Relaxed structures from a DFT study of an adlayer of SiH on Sc/Si-terminated ScSi(010) (axes c < a < b)

They can include metastable forms and reference structures, such as a clean host or a free molecule. Learned potentials proposed many of the starting structures, and made any amorphous part.

A slab (H6Sc32Si38), relaxed in rev-vdW-DF2 with the first 32 atoms held:
76
Lattice="10.8048 0 0 -0.896 10.7675 0 0 0 25" pbc="T T F"
Sc 0.619 0.673 6
Sc 6.022 0.673 6
Sc 3.096 3.365 6
Sc 8.499 3.365 6
Sc 0.171 6.057 6
Sc 5.574 6.057 6
Sc 2.648 8.749 6
Sc 8.051 8.749 6
Si 3.321 0.673 6.562
Si 8.723 0.673 6.562
Si 0.395 3.365 6.562
Si 5.798 3.365 6.562
Si 2.873 6.057 6.562
Si 8.275 6.057 6.562
Si -0.053 8.749 6.562
Si 5.35 8.749 6.562
Si 4.559 2.019 8.182
Si 9.961 2.019 8.182
Si 1.634 4.711 8.182
Si 7.036 4.711 8.182
Si 4.111 7.403 8.182
Si 9.514 7.403 8.182
Si 1.186 10.095 8.182
Si 6.588 10.095 8.182
Sc 1.858 2.019 8.744
Sc 7.26 2.019 8.744
Sc 4.335 4.711 8.744
Sc 9.738 4.711 8.744
Sc 1.41 7.403 8.744
Sc 6.812 7.403 8.744
Sc 3.887 10.095 8.744
Sc 9.289 10.095 8.744
Sc 4.581 2.017 10.935
Sc 9.966 1.991 10.931
Sc 1.619 4.722 10.921
Sc 4.125 7.388 10.94
Sc 9.511 7.369 10.925
Sc 1.176 10.116 10.909
Sc 7.003 4.716 10.973
Sc 6.588 10.091 10.957
Si 1.895 2.069 11.459
Si 7.295 2.062 11.517
Si 4.299 4.682 11.509
Si 9.692 4.651 11.489
Si 6.844 7.426 11.503
Si 1.434 7.452 11.467
Si 9.272 10.03 11.479
Si 3.847 10.069 11.482
Si 0.635 0.673 12.866
Si 6.011 0.674 12.947
Si 0.174 6.046 12.873
Si 5.535 6.052 13.009
Si 2.611 8.761 13.14
Si 8.507 3.332 13.201
Si 3.09 3.364 13.154
Si 8.077 8.728 13.168
Sc 3.279 0.692 13.741
Sc 5.308 8.821 13.668
Sc 8.851 0.624 13.82
Sc 0.41 3.354 13.781
Sc 5.783 3.35 13.796
Sc 2.803 6.048 13.752
Sc 8.381 6.043 13.794
Sc -0.06 8.736 13.785
Si 0.786 0.528 15.167
H 1.267 5.051 15.227
Si 0.087 6.152 15.183
Si 5.752 0.74 15.294
H 10.413 1.618 15.277
Si 5.259 5.641 15.382
H 4.238 0.311 15.532
Si 6.665 7.574 15.547
H 3.807 6.245 15.593
H 8.048 7.021 15.909
Si 6.65 10.079 15.948
H 6.502 10.064 17.448

A slab (H6Sc32Si38), relaxed in rev-vdW-DF2 with the first 32 atoms held:
76
Lattice="10.8048 0 0 -0.896 10.7675 0 0 0 25" pbc="T T F"
Sc 0.619 0.673 6
Sc 6.022 0.673 6
Sc 3.096 3.365 6
Sc 8.499 3.365 6
Sc 0.171 6.057 6
Sc 5.574 6.057 6
Sc 2.648 8.749 6
Sc 8.051 8.749 6
Si 3.321 0.673 6.562
Si 8.723 0.673 6.562
Si 0.395 3.365 6.562
Si 5.798 3.365 6.562
Si 2.873 6.057 6.562
Si 8.275 6.057 6.562
Si -0.053 8.749 6.562
Si 5.35 8.749 6.562
Si 4.559 2.019 8.182
Si 9.961 2.019 8.182
Si 1.634 4.711 8.182
Si 7.036 4.711 8.182
Si 4.111 7.403 8.182
Si 9.514 7.403 8.182
Si 1.186 10.095 8.182
Si 6.588 10.095 8.182
Sc 1.858 2.019 8.744
Sc 7.26 2.019 8.744
Sc 4.335 4.711 8.744
Sc 9.738 4.711 8.744
Sc 1.41 7.403 8.744
Sc 6.812 7.403 8.744
Sc 3.887 10.095 8.744
Sc 9.289 10.095 8.744
Sc 4.541 2.02 10.924
Sc 9.982 2.001 10.924
Sc 1.664 4.718 10.929
Sc 9.507 7.415 10.938
Sc 1.158 10.115 10.927
Sc 6.579 10.064 10.93
Sc 7.002 4.739 10.994
Sc 4.153 7.36 10.998
Si 7.268 2.01 11.406
Si 9.741 4.708 11.413
Si 1.445 7.45 11.449
Si 3.836 10.048 11.444
Si 1.881 2.055 11.493
Si 9.246 10.06 11.518
Si 4.323 4.683 11.554
Si 6.844 7.42 11.56
Si 0.599 0.699 12.929
Si 6.011 0.66 12.866
Si 8.512 3.345 12.896
Si 0.174 6.073 12.879
Si 2.638 8.747 13.113
Si 3.072 3.337 13.16
Si 5.594 6.035 13.243
Si 8.061 8.771 13.205
Sc 3.322 0.65 13.798
Sc 5.844 3.209 13.818
Sc 2.764 6.03 13.784
Sc 8.397 5.965 13.844
Sc -0.013 8.786 13.812
Sc 5.319 8.862 13.757
Sc 8.71 0.754 13.884
Sc 0.34 3.38 13.855
Si 6.092 0.492 15.179
Si 8.309 3.49 15.2
Si 0.108 6.262 15.184
H 0.951 10.358 15.152
Si 0.64 0.695 15.257
H 4.997 1.658 15.289
H 1.2 5.085 15.28
H 9.46 2.403 15.361
Si 4.968 5.112 15.507
Si 6.255 7.097 15.488
H 3.532 5.733 15.698
H 7.68 6.518 15.753

A slab (H6Sc32Si38), relaxed in rev-vdW-DF2 with the first 32 atoms held:
76
Lattice="10.8048 0 0 -0.896 10.7675 0 0 0 25" pbc="T T F"
Sc 0.619 0.673 6
Sc 6.022 0.673 6
Sc 3.096 3.365 6
Sc 8.499 3.365 6
Sc 0.171 6.057 6
Sc 5.574 6.057 6
Sc 2.648 8.749 6
Sc 8.051 8.749 6
Si 3.321 0.673 6.562
Si 8.723 0.673 6.562
Si 0.395 3.365 6.562
Si 5.798 3.365 6.562
Si 2.873 6.057 6.562
Si 8.275 6.057 6.562
Si -0.053 8.749 6.562
Si 5.35 8.749 6.562
Si 4.559 2.019 8.182
Si 9.961 2.019 8.182
Si 1.634 4.711 8.182
Si 7.036 4.711 8.182
Si 4.111 7.403 8.182
Si 9.514 7.403 8.182
Si 1.186 10.095 8.182
Si 6.588 10.095 8.182
Sc 1.858 2.019 8.744
Sc 7.26 2.019 8.744
Sc 4.335 4.711 8.744
Sc 9.738 4.711 8.744
Sc 1.41 7.403 8.744
Sc 6.812 7.403 8.744
Sc 3.887 10.095 8.744
Sc 9.289 10.095 8.744
Sc 4.544 2.033 10.913
Sc 1.648 4.697 10.917
Sc 9.496 7.419 10.916
Sc 6.606 10.079 10.914
Sc 10.005 1.985 10.981
Sc 6.992 4.744 10.981
Sc 4.148 7.362 10.981
Sc 1.149 10.135 10.98
Si 7.307 2.063 11.435
Si 9.692 4.669 11.442
Si 1.448 7.452 11.442
Si 3.847 10.044 11.435
Si 1.873 2.039 11.523
Si 4.316 4.695 11.524
Si 6.833 7.42 11.532
Si 9.274 10.073 11.532
Si 6.034 0.662 12.822
Si 0.158 6.069 12.838
Si 3.098 3.363 13.124
Si 8.5 3.367 13.119
Si 2.647 8.747 13.119
Si 0.628 0.682 13.221
Si 5.566 6.048 13.221
Si 8.048 8.751 13.155
Sc 3.467 0.693 13.746
Sc 8.614 0.683 13.742
Sc 5.79 3.217 13.747
Sc 5.331 8.856 13.742
Sc 0.404 3.483 13.758
Sc 2.755 6.039 13.758
Sc 8.357 6.045 13.751
Sc -0.034 8.668 13.752
Si 6.13 0.574 15.143
H 4.939 1.657 15.181
H 1.241 5.075 15.161
Si 0.053 6.166 15.152
Si 1.551 1.402 15.467
Si 4.925 5.07 15.467
Si 6.235 7.044 15.474
Si 9.601 10.701 15.473
H 0.818 2.769 15.699
H 3.503 5.688 15.7
H 7.657 6.425 15.7
H -0.47 9.335 15.7

A slab (H8Sc32Si40), relaxed in rev-vdW-DF2 with the first 32 atoms held:
80
Lattice="10.8048 0 0 -0.896 10.7675 0 0 0 25" pbc="T T F"
Sc 0.619 0.673 6
Sc 6.022 0.673 6
Sc 3.096 3.365 6
Sc 8.499 3.365 6
Sc 0.171 6.057 6
Sc 5.574 6.057 6
Sc 2.648 8.749 6
Sc 8.051 8.749 6
Si 3.321 0.673 6.562
Si 8.723 0.673 6.562
Si 0.395 3.365 6.562
Si 5.798 3.365 6.562
Si 2.873 6.057 6.562
Si 8.275 6.057 6.562
Si -0.053 8.749 6.562
Si 5.35 8.749 6.562
Si 4.559 2.019 8.182
Si 9.961 2.019 8.182
Si 1.634 4.711 8.182
Si 7.036 4.711 8.182
Si 4.111 7.403 8.182
Si 9.514 7.403 8.182
Si 1.186 10.095 8.182
Si 6.588 10.095 8.182
Sc 1.858 2.019 8.744
Sc 7.26 2.019 8.744
Sc 4.335 4.711 8.744
Sc 9.738 4.711 8.744
Sc 1.41 7.403 8.744
Sc 6.812 7.403 8.744
Sc 3.887 10.095 8.744
Sc 9.289 10.095 8.744
Sc 4.558 2.014 10.917
Sc 9.988 2.008 10.935
Sc 1.633 4.712 10.91
Sc 9.512 7.415 10.923
Sc 6.603 10.073 10.929
Sc 6.99 4.75 10.969
Sc 4.154 7.375 10.986
Sc 1.175 10.127 10.963
Si 7.29 2.063 11.446
Si 9.695 4.674 11.439
Si 1.885 2.049 11.496
Si 4.308 4.704 11.511
Si 6.844 7.422 11.524
Si 1.455 7.457 11.451
Si 3.847 10.039 11.482
Si 9.274 10.066 11.518
Si 0.176 6.058 12.841
Si 6.038 0.656 12.877
Si 0.647 0.712 13.034
Si 3.083 3.357 13.137
Si 8.505 3.373 13.119
Si 5.551 6.075 13.186
Si 8.064 8.742 13.17
Si 2.653 8.752 13.168
Sc 8.674 0.693 13.622
Sc 5.795 3.325 13.633
Sc 0.401 3.435 13.735
Sc 8.392 6.042 13.717
Sc 3.365 0.691 13.777
Sc 2.772 6.033 13.754
Sc -0.041 8.648 13.774
Sc 5.381 8.839 13.828
Si 6.129 1.147 15.191
H 1.252 5.025 15.163
Si 0.073 6.132 15.156
Si 1.117 1.088 15.408
Si 4.959 5.086 15.436
H 4.906 0.204 15.49
Si 6.437 6.897 15.541
H 0.355 2.464 15.602
Si 9.236 10.314 15.574
H 3.596 5.814 15.705
H 7.868 6.333 15.764
H 9.864 8.943 15.875
H 4.543 8.802 15.952
Si 6.955 10.545 16.343
Si 5.735 8.594 16.944
H 8.038 0.676 17.535

A slab (H8Sc32Si40), relaxed in rev-vdW-DF2 with the first 32 atoms held:
80
Lattice="10.8048 0 0 -0.896 10.7675 0 0 0 25" pbc="T T F"
Sc 0.619 0.673 6
Sc 6.022 0.673 6
Sc 3.096 3.365 6
Sc 8.499 3.365 6
Sc 0.171 6.057 6
Sc 5.574 6.057 6
Sc 2.648 8.749 6
Sc 8.051 8.749 6
Si 3.321 0.673 6.562
Si 8.723 0.673 6.562
Si 0.395 3.365 6.562
Si 5.798 3.365 6.562
Si 2.873 6.057 6.562
Si 8.275 6.057 6.562
Si -0.053 8.749 6.562
Si 5.35 8.749 6.562
Si 4.559 2.019 8.182
Si 9.961 2.019 8.182
Si 1.634 4.711 8.182
Si 7.036 4.711 8.182
Si 4.111 7.403 8.182
Si 9.514 7.403 8.182
Si 1.186 10.095 8.182
Si 6.588 10.095 8.182
Sc 1.858 2.019 8.744
Sc 7.26 2.019 8.744
Sc 4.335 4.711 8.744
Sc 9.738 4.711 8.744
Sc 1.41 7.403 8.744
Sc 6.812 7.403 8.744
Sc 3.887 10.095 8.744
Sc 9.289 10.095 8.744
Sc 4.529 2.016 10.92
Sc 9.954 1.982 10.921
Sc 1.658 4.727 10.916
Sc 9.525 7.402 10.926
Sc 1.18 10.117 10.922
Sc 7 4.73 10.984
Sc 4.171 7.388 11.01
Sc 6.581 10.057 10.966
Si 7.227 2.005 11.424
Si 9.742 4.701 11.417
Si 1.863 2.071 11.466
Si 4.317 4.706 11.537
Si 1.46 7.454 11.456
Si 9.265 10.044 11.498
Si 3.857 10.07 11.485
Si 6.863 7.409 11.563
Si 0.606 0.694 12.901
Si 8.517 3.329 12.879
Si 0.184 6.063 12.876
Si 5.992 0.658 12.987
Si 3.052 3.358 13.127
Si 2.666 8.754 13.126
Si 5.583 6.059 13.247
Si 8.118 8.723 13.17
Sc 5.823 3.284 13.698
Sc 3.249 0.676 13.763
Sc 8.786 0.69 13.828
Sc 2.771 6.04 13.794
Sc 0.014 8.778 13.806
Sc 0.341 3.374 13.853
Sc 8.416 5.946 13.854
Sc 5.438 8.884 13.9
H 0.938 10.357 15.124
Si 0.617 0.68 15.228
Si 8.252 3.408 15.171
Si 0.115 6.257 15.182
H 9.411 2.335 15.341
H 1.218 5.084 15.264
Si 5.579 1.153 15.355
Si 4.933 5.01 15.478
H 4.192 0.398 15.555
Si 6.329 6.87 15.607
H 3.547 5.713 15.726
H 4.215 8.553 15.746
H 7.789 6.434 15.877
Si 6.416 10.556 16.085
Si 5.344 8.578 16.831
H 7.962 0.371 17.311

A slab (H8Sc32Si40), relaxed in rev-vdW-DF2 with the first 32 atoms held:
80
Lattice="10.8048 0 0 -0.896 10.7675 0 0 0 25" pbc="T T F"
Sc 0.619 0.673 6
Sc 6.022 0.673 6
Sc 3.096 3.365 6
Sc 8.499 3.365 6
Sc 0.171 6.057 6
Sc 5.574 6.057 6
Sc 2.648 8.749 6
Sc 8.051 8.749 6
Si 3.321 0.673 6.562
Si 8.723 0.673 6.562
Si 0.395 3.365 6.562
Si 5.798 3.365 6.562
Si 2.873 6.057 6.562
Si 8.275 6.057 6.562
Si -0.053 8.749 6.562
Si 5.35 8.749 6.562
Si 4.559 2.019 8.182
Si 9.961 2.019 8.182
Si 1.634 4.711 8.182
Si 7.036 4.711 8.182
Si 4.111 7.403 8.182
Si 9.514 7.403 8.182
Si 1.186 10.095 8.182
Si 6.588 10.095 8.182
Sc 1.858 2.019 8.744
Sc 7.26 2.019 8.744
Sc 4.335 4.711 8.744
Sc 9.738 4.711 8.744
Sc 1.41 7.403 8.744
Sc 6.812 7.403 8.744
Sc 3.887 10.095 8.744
Sc 9.289 10.095 8.744
Sc 4.557 1.969 10.928
Sc 9.963 2.067 10.946
Sc 7.059 4.725 10.934
Sc 4.075 7.38 10.934
Sc 6.583 10.121 10.902
Sc 1.603 4.711 10.962
Sc 9.531 7.418 10.954
Sc 1.194 10.066 10.962
Si 4.333 4.69 11.423
Si 6.801 7.409 11.448
Si 1.822 1.97 11.476
Si 7.29 2.069 11.491
Si 9.725 4.739 11.544
Si 1.407 7.398 11.539
Si 3.868 10.03 11.507
Si 9.32 10.161 11.465
Si 6.046 0.655 12.913
Si 3.133 3.305 12.927
Si 5.564 6.024 12.945
Si 8.027 8.807 12.897
Si 0.593 0.701 13.118
Si 8.51 3.39 13.168
Si 0.162 6.094 13.171
Si 2.649 8.696 13.162
Sc 5.769 3.285 13.724
Sc 2.919 5.962 13.743
Sc 8.201 6.155 13.732
Sc 8.674 0.665 13.832
Sc 0.456 3.393 13.752
Sc -0.106 8.834 13.803
Sc 5.395 8.757 13.788
Sc 3.307 0.64 13.853
H 1.894 4.645 15.085
Si 5.821 0.578 15.217
Si 8.082 8.481 15.23
Si 2.957 3.413 15.306
Si 5.85 6.261 15.288
H 4.883 7.532 15.412
H 6.68 9.166 15.491
H 7.317 0.866 15.609
Si 1.114 1.885 15.947
Si 0.857 10.367 15.903
Si 9.273 10.541 15.951
Si 5.025 4.234 16.108
H 1.319 9.946 17.275
H 1.189 2.273 17.413
H 8.993 10.313 17.422
H 4.967 4.241 17.607

A slab (H10Sc32Si42), relaxed in rev-vdW-DF2 with the first 32 atoms held:
84
Lattice="10.8048 0 0 -0.896 10.7675 0 0 0 25" pbc="T T F"
Sc 0.619 0.673 6
Sc 6.022 0.673 6
Sc 3.096 3.365 6
Sc 8.499 3.365 6
Sc 0.171 6.057 6
Sc 5.574 6.057 6
Sc 2.648 8.749 6
Sc 8.051 8.749 6
Si 3.321 0.673 6.562
Si 8.723 0.673 6.562
Si 0.395 3.365 6.562
Si 5.798 3.365 6.562
Si 2.873 6.057 6.562
Si 8.275 6.057 6.562
Si -0.053 8.749 6.562
Si 5.35 8.749 6.562
Si 4.559 2.019 8.182
Si 9.961 2.019 8.182
Si 1.634 4.711 8.182
Si 7.036 4.711 8.182
Si 4.111 7.403 8.182
Si 9.514 7.403 8.182
Si 1.186 10.095 8.182
Si 6.588 10.095 8.182
Sc 1.858 2.019 8.744
Sc 7.26 2.019 8.744
Sc 4.335 4.711 8.744
Sc 9.738 4.711 8.744
Sc 1.41 7.403 8.744
Sc 6.812 7.403 8.744
Sc 3.887 10.095 8.744
Sc 9.289 10.095 8.744
Sc 9.941 2.037 10.931
Sc 1.623 4.721 10.928
Sc 4.091 7.421 10.932
Sc 9.539 7.379 10.944
Sc 6.537 10.142 10.942
Sc 4.599 1.982 10.955
Sc 7.08 4.725 10.951
Sc 1.176 10.05 10.951
Si 1.864 2.006 11.4
Si 4.349 4.706 11.4
Si 7.28 2.052 11.524
Si 9.758 4.699 11.533
Si 1.424 7.383 11.533
Si 6.832 7.45 11.46
Si 3.856 10.072 11.523
Si 9.243 10.071 11.459
Si 0.594 0.714 12.925
Si 3.106 3.356 12.876
Si 5.531 6.078 12.926
Si 0.221 6.011 13.12
Si 7.995 8.801 13.069
Si 5.972 0.718 13.201
Si 8.518 3.381 13.177
Si 2.635 8.729 13.176
Sc 3.213 0.705 13.721
Sc 8.717 0.681 13.703
Sc 5.757 3.468 13.722
Sc 8.298 6.173 13.731
Sc -0.166 8.716 13.731
Sc 5.341 8.753 13.702
Sc 0.51 3.342 13.84
Sc 2.905 5.944 13.84
Si 0.549 0.262 15.233
Si 3.285 3.191 15.182
H 2.083 4.297 15.211
Si 5.978 6.16 15.233
Si 6.723 1.661 15.455
Si 4.195 10.654 15.454
Si 9.528 4.737 15.628
Si 1.365 7.607 15.628
H 8.218 1.192 15.691
H 4.786 9.204 15.691
H -0.262 3.611 15.895
H 2.572 6.69 15.895
Si 7.249 4.175 16.003
Si 9.947 7.002 16.014
Si 1.735 9.925 16.003
H 0.458 1.526 16.057
H 4.711 6.148 16.056
H 9.379 7.525 17.306
H 6.815 4.428 17.428
H 1.447 10.336 17.428

A slab (H10Sc32Si42), relaxed in rev-vdW-DF2 with the first 32 atoms held:
84
Lattice="10.8048 0 0 -0.896 10.7675 0 0 0 25" pbc="T T F"
Sc 0.619 0.673 6
Sc 6.022 0.673 6
Sc 3.096 3.365 6
Sc 8.499 3.365 6
Sc 0.171 6.057 6
Sc 5.574 6.057 6
Sc 2.648 8.749 6
Sc 8.051 8.749 6
Si 3.321 0.673 6.562
Si 8.723 0.673 6.562
Si 0.395 3.365 6.562
Si 5.798 3.365 6.562
Si 2.873 6.057 6.562
Si 8.275 6.057 6.562
Si -0.053 8.749 6.562
Si 5.35 8.749 6.562
Si 4.559 2.019 8.182
Si 9.961 2.019 8.182
Si 1.634 4.711 8.182
Si 7.036 4.711 8.182
Si 4.111 7.403 8.182
Si 9.514 7.403 8.182
Si 1.186 10.095 8.182
Si 6.588 10.095 8.182
Sc 1.858 2.019 8.744
Sc 7.26 2.019 8.744
Sc 4.335 4.711 8.744
Sc 9.738 4.711 8.744
Sc 1.41 7.403 8.744
Sc 6.812 7.403 8.744
Sc 3.887 10.095 8.744
Sc 9.289 10.095 8.744
Sc 4.582 1.999 10.946
Sc 9.978 2.04 10.927
Sc 7.041 4.695 10.937
Sc 4.084 7.393 10.942
Sc 9.53 7.383 10.937
Sc 1.211 10.102 10.927
Sc 6.589 10.094 10.93
Sc 1.607 4.751 10.955
Si 6.794 7.384 11.444
Si 9.295 10.101 11.442
Si 7.3 2.036 11.473
Si 1.901 2.081 11.492
Si 4.288 4.668 11.457
Si 9.737 4.712 11.549
Si 3.876 10.052 11.493
Si 1.401 7.429 11.57
Si 0.631 0.675 12.903
Si 5.524 6.042 12.935
Si 8.042 8.729 12.919
Si 6.062 0.653 12.955
Si 8.488 3.337 13.118
Si 3.072 3.418 13.144
Si 0.155 6.082 13.134
Si 2.677 8.788 13.147
Sc 5.794 3.353 13.693
Sc 8.788 0.649 13.814
Sc 3.322 0.709 13.788
Sc 8.256 6.088 13.805
Sc -0.024 8.825 13.838
Sc 0.332 3.344 13.878
Sc 2.884 6.138 13.881
Sc 5.405 8.725 13.887
H 1.653 1.892 15.067
Si 8.192 8.88 15.22
Si 0.556 0.707 15.293
Si 6.089 1.111 15.286
Si 5.561 6.152 15.288
H 7.56 0.637 15.634
H 4.12 5.595 15.605
H 6.722 8.666 15.729
Si 7.058 4.289 15.907
Si 9.508 4.679 15.916
Si 1.342 7.439 15.946
Si 3.996 9.833 15.969
Si 1.553 9.884 16.021
Si 9.717 7.131 16.069
H 6.709 4.306 17.377
H 9.647 4.662 17.429
H 1.227 10.287 17.438
H 1.442 7.375 17.461
H 9.308 7.498 17.474
H 4.148 10.048 17.463

A slab (H10Sc32Si42), relaxed in rev-vdW-DF2 with the first 32 atoms held:
84
Lattice="10.8048 0 0 -0.896 10.7675 0 0 0 25" pbc="T T F"
Sc 0.619 0.673 6
Sc 6.022 0.673 6
Sc 3.096 3.365 6
Sc 8.499 3.365 6
Sc 0.171 6.057 6
Sc 5.574 6.057 6
Sc 2.648 8.749 6
Sc 8.051 8.749 6
Si 3.321 0.673 6.562
Si 8.723 0.673 6.562
Si 0.395 3.365 6.562
Si 5.798 3.365 6.562
Si 2.873 6.057 6.562
Si 8.275 6.057 6.562
Si -0.053 8.749 6.562
Si 5.35 8.749 6.562
Si 4.559 2.019 8.182
Si 9.961 2.019 8.182
Si 1.634 4.711 8.182
Si 7.036 4.711 8.182
Si 4.111 7.403 8.182
Si 9.514 7.403 8.182
Si 1.186 10.095 8.182
Si 6.588 10.095 8.182
Sc 1.858 2.019 8.744
Sc 7.26 2.019 8.744
Sc 4.335 4.711 8.744
Sc 9.738 4.711 8.744
Sc 1.41 7.403 8.744
Sc 6.812 7.403 8.744
Sc 3.887 10.095 8.744
Sc 9.289 10.095 8.744
Sc 4.597 2.018 10.911
Sc 1.644 4.729 10.908
Sc 9.534 7.378 10.925
Sc 6.564 10.104 10.908
Sc 9.932 2.037 10.977
Sc 7.077 4.679 10.979
Sc 4.083 7.443 10.951
Sc 1.197 10.059 10.965
Si 1.861 2 11.409
Si 4.388 4.783 11.447
Si 6.762 7.37 11.434
Si 9.289 10.086 11.43
Si 7.265 2.005 11.515
Si 9.784 4.715 11.513
Si 1.421 7.396 11.554
Si 3.885 10.094 11.555
Si 3.105 3.372 12.83
Si 8.005 8.746 12.869
Si 0.581 0.674 12.97
Si 6.048 0.698 13.134
Si 0.191 6.04 13.146
Si 5.562 6.119 13.128
Si 8.5 3.378 13.206
Si 2.624 8.761 13.194
Sc 3.306 0.787 13.692
Sc 0.513 3.374 13.736
Sc 5.73 3.401 13.707
Sc 8.283 6.139 13.65
Sc 8.716 0.606 13.772
Sc 2.873 5.983 13.801
Sc -0.197 8.764 13.806
Sc 5.388 8.806 13.793
H 4.106 4.562 14.986
Si 1.049 0.496 15.235
Si 3.033 3.329 15.226
Si 7.81 8.514 15.204
Si 7.63 2.713 15.446
H 9.013 9.529 15.411
Si 9.352 4.381 15.491
H 0.01 3.848 15.679
Si 1.128 7.39 15.678
Si 3.712 10.366 15.675
H 8.197 1.269 15.755
H 2.369 6.471 15.845
H 4.912 9.426 15.897
Si 5.01 1.928 15.963
Si 9.684 6.736 16.04
H 0.069 1.085 16.213
Si 1.601 9.589 16.355
H 4.806 2.385 17.388
H 9.202 7.098 17.42
H 1.099 10.002 17.716

A slab (H10Sc32Si42), relaxed in rev-vdW-DF2 with the first 32 atoms held:
84
Lattice="10.8048 0 0 -0.896 10.7675 0 0 0 25" pbc="T T F"
Sc 0.619 0.673 6
Sc 6.022 0.673 6
Sc 3.096 3.365 6
Sc 8.499 3.365 6
Sc 0.171 6.057 6
Sc 5.574 6.057 6
Sc 2.648 8.749 6
Sc 8.051 8.749 6
Si 3.321 0.673 6.562
Si 8.723 0.673 6.562
Si 0.395 3.365 6.562
Si 5.798 3.365 6.562
Si 2.873 6.057 6.562
Si 8.275 6.057 6.562
Si -0.053 8.749 6.562
Si 5.35 8.749 6.562
Si 4.559 2.019 8.182
Si 9.961 2.019 8.182
Si 1.634 4.711 8.182
Si 7.036 4.711 8.182
Si 4.111 7.403 8.182
Si 9.514 7.403 8.182
Si 1.186 10.095 8.182
Si 6.588 10.095 8.182
Sc 1.858 2.019 8.744
Sc 7.26 2.019 8.744
Sc 4.335 4.711 8.744
Sc 9.738 4.711 8.744
Sc 1.41 7.403 8.744
Sc 6.812 7.403 8.744
Sc 3.887 10.095 8.744
Sc 9.289 10.095 8.744
Sc 4.581 2.004 10.946
Sc 9.975 2.028 10.93
Sc 7.041 4.704 10.938
Sc 4.085 7.395 10.94
Sc 9.53 7.373 10.932
Sc 1.219 10.101 10.927
Sc 6.597 10.1 10.935
Sc 1.605 4.747 10.951
Si 9.311 10.09 11.428
Si 7.296 2.039 11.475
Si 1.898 2.076 11.495
Si 4.286 4.676 11.462
Si 9.735 4.699 11.549
Si 6.798 7.406 11.469
Si 3.881 10.054 11.489
Si 1.398 7.425 11.564
Si 0.625 0.672 12.906
Si 5.537 6.042 12.942
Si 8.08 8.75 12.934
Si 6.065 0.658 12.962
Si 8.492 3.311 13.124
Si 3.065 3.416 13.143
Si 0.155 6.072 13.126
Si 2.659 8.791 13.133
Sc 5.785 3.367 13.683
Sc 3.329 0.705 13.785
Sc 8.26 6.046 13.802
Sc 5.367 8.715 13.833
Sc -0.044 8.799 13.825
Sc 8.778 0.603 13.883
Sc 0.329 3.342 13.881
Sc 2.887 6.141 13.869
H 1.637 1.911 15.112
Si 0.574 0.708 15.282
Si 6.072 1.153 15.292
Si 5.517 6.206 15.325
Si 7.83 8.596 15.264
H 4.122 5.467 15.507
H 8.361 10.03 15.631
H 7.542 0.788 15.702
Si 7.041 4.353 15.892
Si 9.522 4.757 15.938
Si 1.378 7.466 15.929
Si 4.023 9.846 15.95
Si 1.574 9.895 16.014
Si 9.735 7.186 16.064
H 6.736 4.282 17.367
H 9.599 4.615 17.445
H 1.413 7.36 17.445
H 4.16 10.046 17.448
H 1.247 10.3 17.43
H 9.363 7.572 17.474

A slab (H12Sc32Si44), relaxed in rev-vdW-DF2 with the first 32 atoms held:
88
Lattice="10.8048 0 0 -0.896 10.7675 0 0 0 25" pbc="T T F"
Sc 0.619 0.673 6
Sc 6.022 0.673 6
Sc 3.096 3.365 6
Sc 8.499 3.365 6
Sc 0.171 6.057 6
Sc 5.574 6.057 6
Sc 2.648 8.749 6
Sc 8.051 8.749 6
Si 3.321 0.673 6.562
Si 8.723 0.673 6.562
Si 0.395 3.365 6.562
Si 5.798 3.365 6.562
Si 2.873 6.057 6.562
Si 8.275 6.057 6.562
Si -0.053 8.749 6.562
Si 5.35 8.749 6.562
Si 4.559 2.019 8.182
Si 9.961 2.019 8.182
Si 1.634 4.711 8.182
Si 7.036 4.711 8.182
Si 4.111 7.403 8.182
Si 9.514 7.403 8.182
Si 1.186 10.095 8.182
Si 6.588 10.095 8.182
Sc 1.858 2.019 8.744
Sc 7.26 2.019 8.744
Sc 4.335 4.711 8.744
Sc 9.738 4.711 8.744
Sc 1.41 7.403 8.744
Sc 6.812 7.403 8.744
Sc 3.887 10.095 8.744
Sc 9.289 10.095 8.744
Sc 4.598 1.995 10.933
Sc 9.931 2.049 10.941
Sc 1.614 4.737 10.912
Sc 4.081 7.433 10.941
Sc 9.552 7.379 10.933
Sc 6.569 10.12 10.913
Sc 7.06 4.683 10.976
Sc 1.21 10.068 10.976
Si 1.855 2.009 11.399
Si 4.346 4.716 11.424
Si 6.809 7.392 11.4
Si 9.301 10.1 11.423
Si 7.279 2.017 11.533
Si 1.428 7.401 11.533
Si 9.749 4.701 11.55
Si 3.899 10.085 11.551
Si 3.052 3.373 12.861
Si 8.008 8.756 12.86
Si 0.573 0.73 12.957
Si 5.527 6.113 12.958
Si 6.052 0.687 13.144
Si 0.201 6.071 13.143
Si 8.486 3.37 13.198
Si 2.636 8.755 13.198
Sc 3.323 0.795 13.725
Sc 8.278 6.177 13.723
Sc 8.74 0.582 13.796
Sc 0.444 3.405 13.778
Sc 5.641 3.449 13.781
Sc 2.888 5.966 13.797
Sc -0.208 8.834 13.78
Sc 5.401 8.787 13.779
H 4.08 4.436 15.101
H 9.039 9.82 15.102
Si 1.029 0.56 15.22
Si 2.914 3.271 15.208
Si 5.987 5.942 15.221
Si 7.872 8.653 15.207
Si 7.102 2.092 15.553
Si 9.588 4.836 15.61
Si 1.25 7.479 15.554
Si 3.74 10.219 15.608
H 8.319 1.145 15.792
H 2.462 6.526 15.796
H -0.081 3.816 15.851
H 4.876 9.199 15.851
Si 4.887 1.698 16.109
Si 9.84 7.082 16.111
H 0.122 1.114 16.28
Si 7.452 4.262 16.276
H 5.076 6.496 16.278
Si 1.603 9.649 16.274
H 4.51 2.145 17.495
H 9.462 7.529 17.497
H 6.995 4.636 17.662
H 1.148 10.026 17.66
